Relaxed structures: Pmn21 WTe2(001) on Cmcm InBr(110)

4 cells of WTe2(001) on 3 of InBr(110), with [010] along [1-10]; the film is strained by +3.7% and −2.6% in the plane and +0.4% along its normal. The learned potential PET-MAD placed the film on the substrate, for up to three pairs of terminations. DFT then relaxed up to 6 Å on each side of the interface, with the rest of the substrate held and the rest of the film rigid, and the same atoms of each slab alone.

The interface (36 Br, 36 In, 32 Te and 16 W atoms), relaxed in r2SCAN+rVV10:
120
Lattice="0 6.509 0 -13.6195 0 0 0 0 51.2" pbc="T T F"
In -10.219 2.464 6.578
In -5.679 2.464 6.578
In -1.139 2.464 6.578
Br -10.219 6.161 7.444
Br -5.68 6.161 7.444
Br -1.14 6.161 7.444
Br -12.487 2.763 8.639
Br -7.947 2.763 8.639
Br -3.407 2.763 8.639
In -12.471 6.324 9.577
In -7.931 6.324 9.577
In -3.391 6.324 9.577
In -10.205 4.05 10.815
In -5.665 4.05 10.815
In -1.125 4.05 10.815
Br -10.215 1.255 11.72
Br -5.675 1.255 11.72
Br -1.135 1.255 11.72
Br -12.485 4.277 13.005
Br -7.945 4.277 13.005
Br -3.405 4.277 13.005
In -12.485 1.476 14.036
In -7.945 1.476 14.036
In -3.405 1.476 14.036
In -10.215 5.611 14.91
In -5.675 5.611 14.91
In -1.135 5.611 14.91
Br -10.215 2.81 15.942
Br -5.675 2.81 15.942
Br -1.135 2.81 15.942
Br -12.485 5.832 17.226
Br -7.945 5.832 17.226
Br -3.405 5.832 17.226
In -12.485 3.031 18.258
In -7.945 3.031 18.258
In -3.405 3.031 18.258
In -10.215 0.657 19.132
In -5.675 0.657 19.132
In -1.135 0.657 19.132
Br -10.215 4.365 20.164
Br -5.675 4.365 20.164
Br -1.135 4.365 20.164
Br -12.485 0.878 21.448
Br -7.945 0.878 21.448
Br -3.405 0.878 21.448
In -12.485 4.586 22.48
In -7.945 4.586 22.48
In -3.405 4.586 22.48
In -10.215 2.212 23.354
In -5.675 2.212 23.354
In -1.135 2.212 23.354
Br -10.215 5.92 24.386
Br -5.675 5.92 24.386
Br -1.135 5.92 24.386
Br -12.5 2.443 25.655
Br -7.93 2.439 25.652
Br -3.403 2.43 25.666
In -12.492 6.137 26.579
In -7.934 6.133 26.57
In -3.4 6.137 26.567
In -10.206 3.887 27.674
In -5.649 3.88 27.779
In -1.158 3.874 27.768
Br -10.221 0.977 28.527
Br -5.727 0.933 28.637
Br -1.074 0.941 28.649
Br -7.921 4.027 29.875
Br -12.495 4.055 29.854
Br -3.414 3.884 29.975
In -3.408 0.99 30.619
In -8.01 1.205 30.645
In -12.41 1.254 30.668
Te -8.636 5.342 33.35
Te -5.226 5.365 33.313
Te -1.787 5.362 33.318
Te -12.008 5.339 33.355
Te -10.32 2.168 33.929
Te -6.916 2.183 33.941
Te -3.509 2.191 33.948
Te -0.102 2.179 33.938
W -10.319 4.705 35.344
W -6.917 4.719 35.318
W -3.508 4.732 35.294
W -0.102 4.715 35.325
W -12.021 0.521 35.495
W -8.619 0.523 35.493
W -5.213 0.529 35.481
W -1.805 0.528 35.482
Te -12.026 3.063 36.873
Te -8.611 3.065 36.872
Te -5.206 3.078 36.855
Te -1.814 3.076 36.858
Te -10.319 6.386 37.484
Te -6.909 6.381 37.471
Te -3.51 6.378 37.46
Te -0.11 6.382 37.475
Te -10.318 2.609 40.55
Te -6.913 2.609 40.55
Te -3.508 2.609 40.55
Te -0.103 2.609 40.55
Te -12.025 5.846 41.159
Te -8.62 5.846 41.159
Te -5.215 5.846 41.159
Te -1.81 5.846 41.159
W -12.022 3.287 42.528
W -8.617 3.287 42.528
W -5.212 3.287 42.528
W -1.807 3.287 42.528
W -10.314 0.96 42.712
W -6.909 0.96 42.712
W -3.504 0.96 42.712
W -0.099 0.96 42.712
Te -10.317 4.918 44.094
Te -6.912 4.918 44.094
Te -3.507 4.918 44.094
Te -0.102 4.918 44.094
Te -12.015 1.646 44.687
Te -8.61 1.646 44.687
Te -5.205 1.646 44.687
Te -1.8 1.646 44.687

The strained slab of Pmn21 WTe2(001) alone (32 Te and 16 W atoms), relaxed in r2SCAN+rVV10:
48
Lattice="0 6.509 0 -13.6195 0 0 0 0 25.6" pbc="T T F"
Te -12.034 5.27 7.1
Te -8.629 5.27 7.1
Te -5.224 5.27 7.099
Te -1.819 5.27 7.1
Te -10.332 2.069 7.696
Te -6.926 2.069 7.696
Te -3.522 2.069 7.696
Te -0.117 2.069 7.696
W -10.331 4.614 9.076
W -6.926 4.613 9.076
W -3.522 4.614 9.076
W -0.117 4.613 9.076
W -12.033 0.427 9.254
W -8.63 0.427 9.254
W -5.224 0.427 9.254
W -1.82 0.427 9.254
Te -12.034 2.973 10.626
Te -8.63 2.973 10.626
Te -5.224 2.973 10.626
Te -1.82 2.973 10.626
Te -10.332 6.27 11.234
Te -6.927 6.269 11.233
Te -3.522 6.269 11.234
Te -0.117 6.269 11.233
Te -10.332 2.355 14.319
Te -6.927 2.355 14.319
Te -3.522 2.355 14.319
Te -0.117 2.355 14.319
Te -12.039 5.592 14.928
Te -8.634 5.592 14.928
Te -5.229 5.592 14.928
Te -1.824 5.592 14.928
W -12.036 3.033 16.297
W -8.631 3.033 16.297
W -5.226 3.033 16.297
W -1.821 3.033 16.297
W -10.328 0.706 16.48
W -6.923 0.706 16.48
W -3.518 0.706 16.48
W -0.113 0.706 16.48
Te -10.331 4.664 17.863
Te -6.926 4.664 17.863
Te -3.521 4.664 17.863
Te -0.116 4.664 17.863
Te -12.029 1.393 18.455
Te -8.624 1.393 18.455
Te -5.219 1.393 18.455
Te -1.814 1.393 18.455

The interface (36 Br, 36 In, 32 Te and 16 W atoms), relaxed in r2SCAN+rVV10:
120
Lattice="0 6.509 0 -13.6195 0 0 0 0 51.2" pbc="T T F"
Br -12.497 2.601 6.649
Br -7.957 2.601 6.649
Br -3.417 2.601 6.649
In -12.492 6.478 7.786
In -7.952 6.478 7.786
In -3.412 6.478 7.786
In -10.214 3.89 8.304
In -5.674 3.89 8.304
In -1.134 3.89 8.304
Br -10.221 1.107 9.572
Br -5.681 1.107 9.572
Br -1.141 1.107 9.572
Br -12.494 4.267 10.861
Br -7.954 4.267 10.861
Br -3.414 4.267 10.861
In -12.485 1.476 11.922
In -7.945 1.476 11.922
In -3.405 1.476 11.922
In -10.215 5.611 12.796
In -5.675 5.611 12.796
In -1.135 5.611 12.796
Br -10.215 2.81 13.828
Br -5.675 2.81 13.828
Br -1.135 2.81 13.828
Br -12.485 5.832 15.112
Br -7.945 5.832 15.112
Br -3.405 5.832 15.112
In -12.485 3.031 16.144
In -7.945 3.031 16.144
In -3.405 3.031 16.144
In -10.215 0.657 17.018
In -5.675 0.657 17.018
In -1.135 0.657 17.018
Br -10.215 4.365 18.05
Br -5.675 4.365 18.05
Br -1.135 4.365 18.05
Br -12.485 0.878 19.334
Br -7.945 0.878 19.334
Br -3.405 0.878 19.334
In -12.485 4.586 20.366
In -7.945 4.586 20.366
In -3.405 4.586 20.366
In -10.215 2.212 21.24
In -5.675 2.212 21.24
In -1.135 2.212 21.24
Br -10.215 5.92 22.272
Br -5.675 5.92 22.272
Br -1.135 5.92 22.272
Br -12.485 2.433 23.556
Br -7.945 2.433 23.556
Br -3.405 2.433 23.556
In -12.485 6.141 24.588
In -7.945 6.141 24.588
In -3.405 6.141 24.588
In -10.215 3.767 25.462
In -5.675 3.767 25.462
In -1.135 3.767 25.462
Br -10.206 0.965 26.511
Br -5.679 0.968 26.509
Br -1.137 0.959 26.516
Br -12.495 4.027 27.746
Br -7.949 4.03 27.732
Br -3.385 4.028 27.746
In -12.475 1.184 28.87
In -7.937 1.218 28.916
In -3.411 1.192 28.884
In -10.207 5.246 29.574
In -1.129 5.18 29.635
In -5.677 5.263 29.558
Br -1.135 2.441 30.424
Br -10.193 2.534 30.434
Br -5.692 2.563 30.449
Te -12.894 0.291 33.277
Te -9.489 0.266 33.289
Te -6.084 0.26 33.289
Te -2.679 0.286 33.281
Te -11.209 3.514 33.902
Te -7.79 3.5 33.881
Te -4.365 3.508 33.894
Te -0.974 3.524 33.917
W -7.785 0.941 35.259
W -4.381 0.949 35.259
W -11.194 0.953 35.259
W -0.976 0.96 35.259
W -9.491 5.134 35.447
W -6.085 5.129 35.445
W -12.895 5.156 35.456
W -2.681 5.152 35.454
Te -12.893 2.6 36.818
Te -9.487 2.591 36.81
Te -6.087 2.59 36.809
Te -2.682 2.598 36.815
Te -11.187 5.804 37.429
Te -7.787 5.791 37.424
Te -4.389 5.8 37.428
Te -0.98 5.812 37.432
Te -11.189 1.951 40.475
Te -7.784 1.951 40.475
Te -4.379 1.951 40.475
Te -0.974 1.951 40.475
Te -12.895 5.222 41.084
Te -9.491 5.222 41.084
Te -6.086 5.222 41.084
Te -2.681 5.222 41.084
W -12.893 1.272 42.452
W -9.488 1.272 42.452
W -6.083 1.272 42.452
W -2.678 1.272 42.452
W -11.184 3.599 42.636
W -7.78 3.599 42.636
W -4.375 3.599 42.636
W -0.97 3.599 42.636
Te -11.188 6.15 44.018
Te -7.783 6.15 44.018
Te -4.378 6.15 44.018
Te -0.973 6.15 44.018
Te -12.886 2.913 44.611
Te -9.481 2.913 44.611
Te -6.076 2.913 44.611
Te -2.671 2.913 44.611
